Relaxed structures from a DFT study of C in place of N at the 180° domain wall on (10-10) in wurtzite AlN

They can include metastable forms and reference structures, such as a clean host or a free molecule. Learned potentials proposed many of the starting structures, and made any amorphous part.

The defect with the wall at one place (Al108CN107, charge -1), relaxed in r2SCAN+rVV10:
216
Lattice="9.9454 0 0 0 9.3111 0 -0.0006 1.5534 24.2525" pbc="T T T"
N 2.716 2.243 0.941
Al 4.636 2.243 0.943
N 7.688 2.243 0.941
Al 9.607 2.243 0.945
N 2.717 5.346 0.943
Al 4.636 5.346 0.945
N 7.687 5.346 0.943
Al 9.607 5.346 0.948
N 2.716 8.45 0.942
N 7.688 8.45 0.942
Al 9.608 8.45 0.946
Al 4.636 8.45 0.944
N 0.246 0.691 1.815
Al 2.134 0.691 1.8
N 5.218 0.691 1.814
Al 7.106 0.691 1.801
N 0.246 3.794 1.816
Al 2.133 3.794 1.801
N 5.218 3.794 1.815
Al 7.106 3.794 1.801
N 0.246 6.898 1.816
Al 2.134 6.898 1.801
N 5.218 6.899 1.815
Al 7.106 6.899 1.802
N 2.724 0.691 3.6
Al 4.621 0.691 3.608
N 7.697 0.691 3.601
Al 9.593 0.692 3.608
N 2.724 3.794 3.6
Al 4.621 3.794 3.609
N 7.697 3.794 3.601
Al 9.593 3.794 3.609
N 2.724 6.899 3.601
Al 4.621 6.899 3.609
N 7.697 6.898 3.602
Al 9.593 6.899 3.61
N 0.238 2.243 4.496
Al 2.134 2.243 4.49
N 5.211 2.243 4.496
Al 7.107 2.243 4.491
N 0.238 5.346 4.495
Al 2.134 5.346 4.49
N 5.211 5.346 4.495
Al 7.107 5.346 4.491
N 0.238 8.451 4.495
Al 2.134 8.451 4.489
N 5.211 8.451 4.495
Al 7.107 8.451 4.491
N 2.733 2.243 6.282
Al 4.62 2.243 6.299
N 7.705 2.243 6.283
Al 9.593 2.243 6.298
N 2.733 5.345 6.28
Al 4.62 5.346 6.298
N 7.705 5.346 6.283
Al 9.593 5.346 6.297
N 2.733 8.452 6.28
Al 4.62 8.451 6.298
N 7.705 8.451 6.283
Al 9.593 8.452 6.297
N 0.232 6.899 7.147
Al 2.151 6.899 7.149
N 0.23 0.691 7.154
Al 2.149 0.692 7.155
N 5.203 0.691 7.156
Al 7.123 0.691 7.157
N 0.23 3.794 7.154
Al 2.149 3.794 7.155
N 5.203 3.795 7.156
Al 7.122 3.795 7.157
N 5.202 6.899 7.154
Al 7.122 6.899 7.155
Al 0.327 0.693 9.041
N 2.248 0.692 9.025
Al 5.301 0.692 9.042
N 7.22 0.692 9.028
Al 0.327 3.794 9.041
N 2.248 3.795 9.025
Al 5.301 3.794 9.042
N 7.22 3.794 9.028
Al 0.328 6.899 9.03
N 2.249 6.899 9.019
Al 5.302 6.899 9.039
N 7.219 6.899 9.025
Al 2.824 2.243 9.902
N 4.714 2.243 9.9
Al 7.803 2.243 9.905
N 9.689 2.243 9.899
Al 2.829 5.348 9.893
N 4.716 5.348 9.898
Al 7.801 5.347 9.899
N 9.688 5.351 9.886
Al 2.829 8.449 9.894
N 4.716 8.45 9.898
N 9.688 8.446 9.886
Al 7.801 8.45 9.899
Al 0.329 2.243 11.717
N 2.229 2.243 11.689
Al 5.314 2.243 11.705
N 7.208 2.243 11.692
Al 5.313 5.346 11.704
N 7.205 5.349 11.687
Al 0.339 5.352 11.69
N 2.235 5.353 11.678
Al 0.339 8.446 11.69
N 2.235 8.445 11.678
N 7.205 8.449 11.687
Al 5.313 8.451 11.704
Al 2.818 3.799 12.584
N 4.714 3.796 12.576
Al 7.793 3.796 12.603
N 9.689 3.817 12.559
Al 2.819 6.899 12.589
N 4.718 6.899 12.587
Al 7.793 6.899 12.591
N 9.692 6.899 12.575
Al 2.818 9.998 12.584
N 4.714 10.002 12.576
Al 7.793 10.002 12.604
N 9.689 9.98 12.558
Al 0.336 3.797 14.382
N 2.255 3.824 14.362
Al 5.278 3.791 14.387
N 7.161 3.806 14.374
Al 0.332 6.899 14.379
N 2.232 6.899 14.375
Al 5.309 6.899 14.387
N 7.201 6.899 14.378
Al 0.337 10 14.381
N 2.255 9.974 14.361
Al 5.278 10.007 14.387
N 7.161 9.992 14.374
Al 2.745 2.243 15.278
N 4.674 2.243 15.28
Al 7.805 2.243 15.278
C 9.711 2.244 15.28
Al 7.793 5.338 15.269
Al 2.818 5.351 15.275
N 4.713 5.355 15.285
N 9.687 5.372 15.27
Al 2.818 8.447 15.275
N 4.713 8.443 15.285
N 9.687 8.426 15.27
Al 7.793 8.46 15.269
Al 0.336 2.243 17.076
N 2.255 2.244 17.11
Al 5.278 2.244 17.066
N 7.161 2.243 17.087
Al 0.322 5.336 17.061
N 2.226 5.347 17.073
Al 5.309 5.347 17.07
N 7.206 5.347 17.072
Al 0.322 8.462 17.061
N 2.226 8.451 17.072
Al 5.309 8.451 17.069
N 7.206 8.451 17.072
Al 2.819 3.799 17.971
N 4.714 3.805 17.977
Al 7.795 3.785 17.957
N 9.689 3.807 18.005
Al 2.814 6.899 17.959
N 4.716 6.899 17.972
Al 7.8 6.899 17.958
N 9.694 6.899 17.971
Al 2.819 10 17.971
N 4.714 9.993 17.977
Al 7.795 10.013 17.957
N 9.689 9.991 18.006
Al 0.334 3.8 19.77
N 2.234 3.799 19.776
Al 5.309 3.796 19.757
N 7.205 3.797 19.768
Al 0.333 6.899 19.756
N 2.234 6.899 19.765
Al 5.308 6.899 19.756
N 7.207 6.899 19.762
Al 0.334 9.999 19.77
N 2.234 9.999 19.776
Al 5.309 10.002 19.757
N 7.205 10.002 19.768
Al 2.826 2.244 20.648
Al 7.8 2.244 20.646
Al 2.827 5.349 20.65
Al 7.801 5.348 20.645
Al 2.827 8.449 20.65
Al 7.801 8.451 20.645
N 4.721 2.244 20.661
N 9.695 2.244 20.672
N 4.722 5.349 20.663
N 9.694 5.353 20.672
N 4.722 8.449 20.663
N 9.694 8.445 20.672
N 7.203 5.348 22.45
N 7.203 8.451 22.45
Al 0.342 2.244 22.457
N 2.231 2.244 22.452
Al 5.315 2.244 22.451
N 7.202 2.244 22.45
N 2.231 5.349 22.453
Al 5.316 5.348 22.452
Al 0.342 5.35 22.457
Al 0.342 8.449 22.457
N 2.231 8.45 22.453
Al 5.316 8.451 22.452
Al 2.815 3.796 23.311
N 4.735 3.796 23.322
Al 7.788 3.796 23.31
N 9.708 3.797 23.326
Al 2.816 6.899 23.314
N 4.735 6.9 23.324
Al 7.788 6.9 23.312
N 9.707 6.899 23.33
Al 2.815 10.003 23.311
N 4.734 10.003 23.322
Al 7.787 10.003 23.31
N 9.707 10.002 23.326

The defect with the wall at one place (Al108CN107, charge -1), relaxed in r2SCAN+rVV10:
216
Lattice="9.9454 0 0 0 9.3111 0 -0.0006 1.5534 24.2525" pbc="T T T"
N 2.721 2.242 0.934
Al 4.638 2.242 0.948
N 7.69 2.242 0.927
Al 9.611 2.242 0.938
N 2.72 5.346 0.937
N 7.692 5.346 0.934
Al 9.613 5.347 0.949
N 2.72 8.448 0.937
N 7.692 8.449 0.934
Al 9.613 8.448 0.949
Al 4.639 5.346 0.95
Al 4.639 8.449 0.95
N 0.252 0.694 1.795
Al 2.139 0.69 1.808
N 5.224 0.691 1.807
Al 7.111 0.692 1.802
N 0.252 3.789 1.795
Al 2.139 3.793 1.808
N 5.224 3.793 1.807
Al 7.111 3.792 1.802
N 0.251 6.897 1.808
Al 2.137 6.897 1.813
N 5.226 6.897 1.808
Al 7.115 6.897 1.81
N 2.735 0.692 3.595
Al 4.627 0.69 3.612
N 7.705 0.696 3.586
Al 9.601 0.695 3.599
N 2.735 3.792 3.595
Al 4.627 3.795 3.612
N 7.705 3.788 3.586
Al 9.601 3.789 3.599
N 2.732 6.897 3.6
Al 4.626 6.897 3.613
N 7.711 6.897 3.597
Al 9.61 6.898 3.625
N 0.248 2.242 4.484
Al 2.147 2.242 4.499
N 5.221 2.242 4.495
Al 7.121 2.242 4.497
N 0.251 5.324 4.467
Al 2.146 5.345 4.512
N 5.225 5.345 4.484
Al 7.121 5.341 4.493
N 5.225 8.45 4.484
N 0.251 8.471 4.467
Al 2.146 8.45 4.512
Al 7.121 8.454 4.493
N 2.739 2.242 6.286
Al 4.631 2.242 6.296
N 7.707 2.242 6.283
Al 9.607 2.242 6.287
N 2.778 5.335 6.282
Al 4.661 5.35 6.296
N 7.684 5.317 6.27
Al 9.603 5.344 6.29
Al 4.661 8.445 6.296
N 2.778 8.46 6.282
N 7.684 8.478 6.27
Al 9.603 8.451 6.29
N 0.253 0.715 7.179
Al 2.146 0.681 7.178
N 5.226 0.698 7.194
Al 7.121 0.694 7.184
N 0.252 3.769 7.179
Al 2.146 3.803 7.178
N 5.226 3.786 7.194
Al 7.121 3.79 7.184
C 0.228 6.897 7.188
Al 2.135 6.898 7.186
N 5.264 6.898 7.188
Al 7.194 6.898 7.187
N 2.734 0.69 8.981
Al 4.631 0.69 8.978
N 7.713 0.69 8.981
Al 9.617 0.679 8.97
N 2.734 3.795 8.981
Al 4.631 3.794 8.978
N 7.713 3.794 8.981
Al 9.617 3.805 8.97
N 2.778 6.898 8.996
Al 4.662 6.898 8.975
N 7.684 6.898 9.019
Al 9.603 6.898 8.985
N 0.246 2.242 9.88
Al 2.14 2.242 9.866
N 5.223 2.242 9.881
Al 7.125 2.242 9.868
N 0.25 5.334 9.914
N 5.225 5.336 9.886
Al 7.12 5.343 9.88
Al 2.144 5.356 9.866
Al 2.144 8.439 9.866
N 0.251 8.461 9.914
N 5.225 8.46 9.886
Al 7.12 8.453 9.879
N 2.732 2.243 11.67
Al 4.631 2.243 11.665
N 7.705 2.242 11.674
Al 9.606 2.242 11.664
N 2.734 5.345 11.676
Al 4.63 5.345 11.665
N 7.705 5.342 11.684
Al 9.605 5.342 11.678
N 2.734 8.451 11.676
Al 4.63 8.451 11.665
N 7.705 8.454 11.684
Al 9.605 8.454 11.678
N 0.245 3.788 12.581
Al 2.139 3.794 12.554
N 5.217 3.792 12.572
Al 7.112 3.792 12.558
N 0.245 6.898 12.581
Al 2.14 6.898 12.554
N 5.218 6.898 12.569
Al 7.113 6.898 12.556
N 0.245 10.007 12.581
Al 2.139 10.002 12.554
N 5.217 10.004 12.572
Al 7.112 10.004 12.558
N 2.736 3.794 14.358
Al 4.624 3.794 14.361
N 7.709 3.793 14.361
Al 9.597 3.792 14.366
N 2.737 6.898 14.359
Al 4.624 6.898 14.359
N 7.709 6.898 14.361
Al 9.597 6.898 14.365
N 2.736 10.003 14.358
Al 4.624 10.002 14.361
N 7.709 10.003 14.361
Al 9.597 10.004 14.366
N 0.232 2.243 15.238
Al 2.151 2.243 15.22
N 5.204 2.243 15.233
Al 7.124 2.243 15.222
N 0.232 5.345 15.235
Al 2.152 5.346 15.219
N 5.205 5.346 15.231
Al 7.125 5.346 15.22
N 0.232 8.451 15.234
Al 2.152 8.45 15.219
N 5.205 8.45 15.231
Al 7.125 8.45 15.22
Al 0.332 2.243 17.108
N 2.252 2.243 17.104
Al 5.303 2.243 17.106
N 7.223 2.243 17.104
Al 0.332 5.346 17.106
N 2.252 5.346 17.103
Al 5.303 5.347 17.105
N 7.223 5.346 17.103
Al 0.332 8.451 17.106
N 2.252 8.45 17.102
Al 5.303 8.45 17.104
N 7.223 8.45 17.102
Al 2.834 3.795 17.963
N 4.721 3.795 17.976
Al 7.806 3.795 17.962
N 9.694 3.795 17.977
Al 2.834 6.899 17.962
N 4.721 6.899 17.975
Al 7.806 6.899 17.961
N 9.694 6.899 17.976
Al 2.834 10.002 17.962
N 4.721 10.002 17.976
Al 7.806 10.002 17.962
N 9.694 10.002 17.977
Al 0.346 3.795 19.77
N 2.243 3.795 19.763
Al 5.319 3.795 19.77
N 7.215 3.795 19.762
Al 0.346 6.899 19.769
N 2.243 6.899 19.762
Al 5.319 6.899 19.77
N 7.215 6.899 19.761
Al 0.346 10.002 19.77
N 2.243 10.002 19.762
Al 5.319 10.002 19.77
N 7.215 10.002 19.762
Al 2.832 2.243 20.652
N 4.728 2.243 20.656
Al 7.805 2.242 20.651
N 9.701 2.242 20.656
Al 2.832 5.347 20.652
N 4.728 5.347 20.656
Al 7.805 5.348 20.651
N 9.701 5.348 20.655
Al 2.832 8.45 20.652
N 4.729 8.45 20.657
Al 7.805 8.45 20.652
N 9.701 8.45 20.657
N 2.235 2.243 22.444
N 7.206 2.242 22.441
N 2.235 5.348 22.444
N 7.206 5.348 22.441
N 2.234 8.451 22.444
N 7.207 8.451 22.443
Al 0.347 2.242 22.458
Al 5.319 2.243 22.459
Al 0.347 5.348 22.458
Al 5.319 5.348 22.459
Al 0.347 8.45 22.459
Al 5.319 8.45 22.46
Al 2.817 3.795 23.316
N 4.737 3.795 23.315
Al 7.788 3.795 23.311
N 9.707 3.795 23.308
Al 2.817 6.899 23.319
N 4.737 6.899 23.317
Al 7.79 6.899 23.316
N 9.709 6.899 23.315
Al 2.817 10.002 23.319
N 4.736 10.002 23.317
Al 7.79 10.002 23.316
N 9.709 10.002 23.315

The defect with the wall at one place (Al108CN107, charge -1), relaxed in r2SCAN+rVV10:
216
Lattice="9.9454 0 0 0 9.3111 0 -0.0006 1.5534 24.2525" pbc="T T T"
N 2.714 2.243 0.938
Al 4.634 2.243 0.945
N 7.686 2.243 0.938
Al 9.606 2.242 0.945
N 2.714 5.347 0.938
Al 4.634 5.347 0.945
N 7.686 5.347 0.939
Al 9.606 5.347 0.946
N 2.714 8.451 0.937
Al 4.634 8.451 0.945
N 7.686 8.451 0.938
Al 9.606 8.451 0.945
N 0.244 0.691 1.811
Al 2.132 0.691 1.801
N 5.217 0.691 1.811
Al 7.104 0.691 1.802
N 0.244 3.794 1.81
Al 2.132 3.794 1.801
N 5.217 3.795 1.811
Al 7.104 3.795 1.802
N 0.244 6.899 1.81
Al 2.132 6.899 1.801
N 5.217 6.899 1.811
Al 7.104 6.899 1.802
N 2.723 0.691 3.597
Al 4.62 0.691 3.61
N 7.695 0.691 3.598
Al 9.592 0.691 3.61
N 2.723 3.794 3.596
Al 4.62 3.794 3.61
N 7.696 3.794 3.597
Al 9.592 3.793 3.608
N 2.723 6.9 3.596
Al 4.62 6.899 3.61
N 7.696 6.899 3.597
Al 9.592 6.9 3.608
N 0.237 2.242 4.491
Al 2.133 2.242 4.491
N 5.21 2.243 4.493
Al 7.106 2.243 4.493
N 0.237 5.347 4.485
Al 2.133 5.347 4.487
N 5.211 5.347 4.49
Al 7.106 5.347 4.49
N 0.237 8.451 4.491
Al 2.133 8.451 4.492
N 5.21 8.45 4.493
Al 7.106 8.451 4.493
N 2.732 2.241 6.279
Al 4.619 2.242 6.301
N 7.704 2.244 6.281
Al 9.592 2.243 6.3
N 2.735 5.347 6.272
Al 4.621 5.347 6.297
N 7.703 5.347 6.278
Al 9.591 5.347 6.289
N 2.732 8.453 6.279
Al 4.619 8.452 6.301
N 7.704 8.45 6.281
Al 9.592 8.451 6.3
N 0.233 3.799 7.138
Al 2.15 3.797 7.148
N 0.233 6.894 7.138
Al 2.151 6.897 7.148
N 0.226 0.691 7.153
Al 2.142 0.691 7.16
N 5.205 0.691 7.153
Al 7.126 0.691 7.161
N 5.201 3.796 7.152
Al 7.121 3.795 7.158
N 5.201 6.898 7.152
Al 7.121 6.899 7.158
N 2.24 0.692 9.027
Al 5.303 0.692 9.042
N 7.22 0.692 9.03
Al 0.326 3.8 9.026
N 2.249 3.8 9.014
Al 5.3 3.795 9.041
N 7.215 3.797 9.026
Al 0.326 6.894 9.026
N 2.249 6.894 9.014
Al 5.3 6.899 9.041
N 7.215 6.897 9.026
Al 0.315 0.692 9.053
Al 2.825 2.248 9.891
N 4.71 2.243 9.89
Al 7.799 2.245 9.91
N 9.683 2.266 9.871
Al 2.825 5.347 9.895
N 4.713 5.347 9.902
Al 7.799 5.347 9.898
N 9.687 5.347 9.889
Al 2.825 8.447 9.891
Al 7.799 8.45 9.91
N 9.683 8.429 9.871
N 4.71 8.451 9.89
Al 0.341 2.246 11.697
Al 5.282 2.239 11.704
N 2.257 2.273 11.673
N 7.162 2.254 11.686
Al 0.336 5.348 11.694
N 2.234 5.347 11.686
Al 5.313 5.347 11.704
N 7.203 5.347 11.69
Al 0.341 8.449 11.697
N 2.257 8.422 11.673
N 7.163 8.441 11.686
Al 5.282 8.455 11.704
Al 2.818 3.8 12.586
N 4.714 3.803 12.597
Al 7.793 3.786 12.58
N 9.688 3.82 12.582
Al 2.819 6.895 12.586
N 4.714 6.891 12.597
Al 7.793 6.909 12.58
N 9.688 6.875 12.582
Al 2.745 10.003 12.589
N 4.676 10.003 12.592
Al 7.804 10.003 12.588
C 9.712 10.003 12.59
Al 0.323 3.785 14.373
N 2.227 3.795 14.384
Al 5.309 3.796 14.382
N 7.206 3.795 14.384
Al 0.323 6.91 14.373
N 2.227 6.899 14.384
Al 5.309 6.899 14.382
N 7.206 6.9 14.384
Al 0.337 10.003 14.387
N 2.256 10.003 14.422
Al 5.279 10.003 14.379
N 7.162 10.003 14.399
Al 2.819 2.247 15.283
Al 7.795 2.234 15.27
N 4.714 2.254 15.289
N 9.689 2.255 15.317
Al 2.814 5.348 15.272
N 4.716 5.347 15.284
Al 7.799 5.348 15.27
N 9.694 5.347 15.282
Al 2.819 8.448 15.283
N 4.714 8.441 15.289
N 9.689 8.439 15.317
Al 7.795 8.462 15.27
Al 0.334 2.248 17.08
N 2.234 2.248 17.087
Al 5.309 2.245 17.067
N 7.205 2.245 17.079
Al 0.334 5.348 17.066
N 2.234 5.348 17.077
Al 5.309 5.348 17.067
N 7.207 5.348 17.073
Al 0.334 8.447 17.08
N 2.234 8.448 17.088
Al 5.309 8.45 17.067
N 7.205 8.45 17.079
Al 2.824 3.798 17.966
N 4.721 3.798 17.974
Al 7.797 3.796 17.962
N 9.694 3.801 17.983
Al 2.824 6.898 17.966
N 4.721 6.898 17.974
Al 7.797 6.9 17.962
N 9.694 6.894 17.983
Al 2.823 10.003 17.965
N 4.72 10.003 17.973
Al 7.796 10.003 17.962
N 9.694 10.003 17.983
Al 0.337 3.798 19.764
N 2.236 3.798 19.768
Al 5.31 3.796 19.759
N 7.208 3.797 19.764
Al 0.337 6.897 19.764
N 2.236 6.898 19.768
Al 5.31 6.899 19.759
N 7.209 6.899 19.765
Al 0.337 10.003 19.764
N 2.236 10.003 19.767
Al 5.31 10.003 19.757
N 7.208 10.003 19.765
Al 2.828 2.244 20.648
Al 7.801 2.244 20.647
Al 7.801 5.348 20.649
Al 2.828 8.451 20.649
Al 7.801 8.451 20.647
N 4.723 2.244 20.659
N 9.696 2.245 20.663
Al 2.829 5.348 20.651
N 4.724 5.348 20.661
N 9.696 5.348 20.667
N 4.723 8.451 20.66
N 9.696 8.451 20.663
N 2.23 2.244 22.447
N 7.202 2.244 22.446
N 2.23 5.348 22.449
N 7.202 5.348 22.448
N 2.23 8.451 22.448
N 7.202 8.451 22.447
Al 0.342 2.244 22.455
Al 5.315 2.244 22.453
Al 0.342 5.348 22.457
Al 5.315 5.348 22.454
Al 0.342 8.451 22.455
Al 5.315 8.452 22.453
Al 2.814 3.796 23.312
N 4.734 3.796 23.32
Al 7.786 3.796 23.312
N 9.706 3.796 23.322
Al 2.814 6.9 23.313
N 4.733 6.9 23.32
Al 7.786 6.9 23.312
N 9.706 6.9 23.322
Al 2.814 10.004 23.311
N 4.733 10.004 23.32
Al 7.786 10.004 23.311
N 9.706 10.004 23.32

The defect with the wall at one place (Al108CN107, charge -1), relaxed in r2SCAN+rVV10:
216
Lattice="9.9454 0 0 0 9.3111 0 -0.0006 1.5534 24.2525" pbc="T T T"
N 2.712 2.242 0.937
Al 4.632 2.243 0.944
N 7.684 2.243 0.938
Al 9.604 2.242 0.945
N 2.712 5.347 0.937
Al 4.632 5.347 0.945
N 7.684 5.347 0.939
Al 9.604 5.347 0.946
N 2.712 8.451 0.936
Al 4.632 8.451 0.944
N 7.684 8.451 0.938
Al 9.604 8.451 0.945
N 0.242 0.691 1.811
Al 2.13 0.691 1.801
N 5.215 0.691 1.811
Al 7.103 0.691 1.803
N 0.242 3.794 1.81
Al 2.13 3.794 1.801
N 5.215 3.795 1.811
Al 7.103 3.794 1.803
N 0.242 6.899 1.81
Al 2.13 6.899 1.801
N 5.215 6.899 1.811
Al 7.103 6.899 1.803
N 2.72 0.691 3.596
Al 4.616 0.691 3.608
N 7.693 0.691 3.599
Al 9.588 0.691 3.608
N 2.72 3.794 3.595
Al 4.616 3.794 3.607
N 7.693 3.794 3.599
Al 9.588 3.794 3.607
N 2.72 6.899 3.595
Al 4.616 6.899 3.607
N 7.692 6.899 3.599
Al 9.588 6.9 3.607
N 0.234 2.243 4.492
Al 2.132 2.243 4.495
N 5.207 2.243 4.492
Al 7.106 2.242 4.499
N 0.234 5.347 4.486
Al 2.132 5.347 4.491
N 5.207 5.347 4.49
Al 7.105 5.347 4.496
N 0.234 8.451 4.492
Al 2.132 8.451 4.495
N 5.207 8.45 4.492
Al 7.106 8.451 4.499
N 2.721 2.243 6.28
Al 4.62 2.243 6.294
N 7.693 2.243 6.286
Al 9.592 2.242 6.295
N 2.722 5.347 6.274
Al 4.62 5.347 6.29
N 7.692 5.347 6.283
Al 9.59 5.347 6.285
N 2.721 8.451 6.28
Al 4.62 8.451 6.294
N 7.693 8.451 6.286
Al 9.592 8.452 6.295
N 0.23 0.691 7.18
Al 2.124 0.691 7.18
N 5.211 0.691 7.176
Al 7.108 0.691 7.192
N 0.233 3.799 7.166
Al 2.128 3.797 7.174
N 5.209 3.796 7.175
Al 7.104 3.795 7.184
N 0.234 6.894 7.166
Al 2.129 6.896 7.174
N 5.209 6.897 7.175
Al 7.104 6.899 7.184
N 2.729 0.691 8.957
Al 4.611 0.691 8.981
N 7.702 0.691 8.982
Al 9.597 0.691 9.008
N 2.735 3.804 8.952
Al 4.617 3.798 8.982
N 7.7 3.793 8.971
Al 9.592 3.796 8.976
N 2.735 6.89 8.952
Al 4.617 6.896 8.982
N 7.7 6.901 8.971
Al 9.592 6.898 8.976
N 5.185 2.243 9.834
N 0.249 2.263 9.812
Al 2.156 2.251 9.831
N 0.229 5.347 9.831
Al 2.147 5.347 9.836
N 5.201 5.347 9.844
Al 7.122 5.347 9.849
N 0.249 8.431 9.812
Al 2.155 8.443 9.831
N 5.186 8.451 9.834
Al 7.107 2.244 9.86
Al 7.107 8.451 9.86
Al 0.337 2.245 11.719
Al 5.259 2.24 11.729
N 2.285 2.269 11.689
N 7.161 2.255 11.725
Al 0.324 5.347 11.718
N 2.246 5.347 11.708
Al 5.302 5.347 11.731
N 7.215 5.347 11.72
Al 0.337 8.449 11.719
N 2.285 8.425 11.689
N 7.161 8.44 11.725
Al 5.259 8.454 11.729
Al 2.826 3.801 12.579
N 4.709 3.806 12.602
Al 7.8 3.785 12.577
N 9.686 3.817 12.582
Al 2.826 6.893 12.579
N 4.709 6.889 12.602
Al 7.8 6.91 12.577
N 9.686 6.878 12.582
Al 2.76 10.003 12.584
N 4.672 10.003 12.599
Al 7.809 10.003 12.582
C 9.707 10.003 12.59
Al 0.328 3.784 14.377
N 2.229 3.795 14.382
Al 5.315 3.796 14.387
N 7.21 3.795 14.386
Al 0.328 6.911 14.377
N 2.229 6.9 14.382
Al 5.315 6.899 14.387
N 7.21 6.899 14.386
Al 0.339 10.003 14.386
N 2.256 10.003 14.419
Al 5.286 10.003 14.385
N 7.166 10.003 14.402
Al 2.819 2.246 15.281
Al 7.796 2.234 15.27
N 4.715 2.254 15.289
N 9.691 2.255 15.316
Al 2.815 5.347 15.27
N 4.718 5.347 15.285
Al 7.8 5.348 15.27
N 9.696 5.347 15.281
Al 2.819 8.448 15.281
N 4.715 8.441 15.289
N 9.691 8.44 15.316
Al 7.796 8.462 15.27
Al 0.336 2.248 17.08
N 2.235 2.247 17.086
Al 5.311 2.245 17.068
N 7.206 2.245 17.081
Al 0.335 5.348 17.066
N 2.235 5.348 17.076
Al 5.311 5.348 17.068
N 7.208 5.348 17.075
Al 0.336 8.448 17.08
N 2.235 8.448 17.087
Al 5.311 8.45 17.068
N 7.206 8.45 17.081
Al 2.825 3.798 17.965
N 4.723 3.797 17.975
Al 7.798 3.796 17.962
N 9.695 3.801 17.983
Al 2.825 6.898 17.965
N 4.723 6.898 17.975
Al 7.798 6.9 17.962
N 9.695 6.894 17.983
Al 2.824 10.003 17.964
N 4.722 10.003 17.973
Al 7.797 10.003 17.962
N 9.695 10.003 17.983
Al 0.338 3.798 19.763
N 2.237 3.797 19.767
Al 5.311 3.796 19.759
N 7.209 3.797 19.765
Al 0.338 6.897 19.764
N 2.237 6.898 19.767
Al 5.311 6.899 19.759
N 7.209 6.899 19.765
Al 0.338 10.003 19.763
N 2.237 10.003 19.767
Al 5.31 10.003 19.758
N 7.209 10.003 19.765
Al 2.828 2.244 20.648
Al 7.801 2.244 20.647
Al 7.801 5.348 20.649
Al 2.828 8.451 20.648
Al 7.801 8.451 20.647
N 4.724 2.244 20.659
N 9.696 2.245 20.663
Al 2.829 5.348 20.65
N 4.724 5.348 20.661
N 9.696 5.348 20.666
N 4.724 8.451 20.659
N 9.696 8.451 20.663
N 2.23 2.244 22.447
N 7.202 2.244 22.446
N 2.23 5.348 22.448
N 7.202 5.348 22.448
N 2.229 8.451 22.447
N 7.202 8.451 22.447
Al 0.341 2.244 22.455
Al 5.314 2.244 22.453
Al 0.341 5.348 22.457
Al 5.314 5.348 22.454
Al 0.341 8.451 22.455
Al 5.314 8.452 22.453
Al 2.813 3.796 23.312
N 4.733 3.796 23.32
Al 7.785 3.796 23.312
N 9.705 3.796 23.322
Al 2.813 6.9 23.312
N 4.733 6.9 23.32
Al 7.785 6.9 23.312
N 9.705 6.9 23.322
Al 2.813 10.004 23.311
N 4.733 10.004 23.319
Al 7.785 10.004 23.311
N 9.705 10.004 23.321
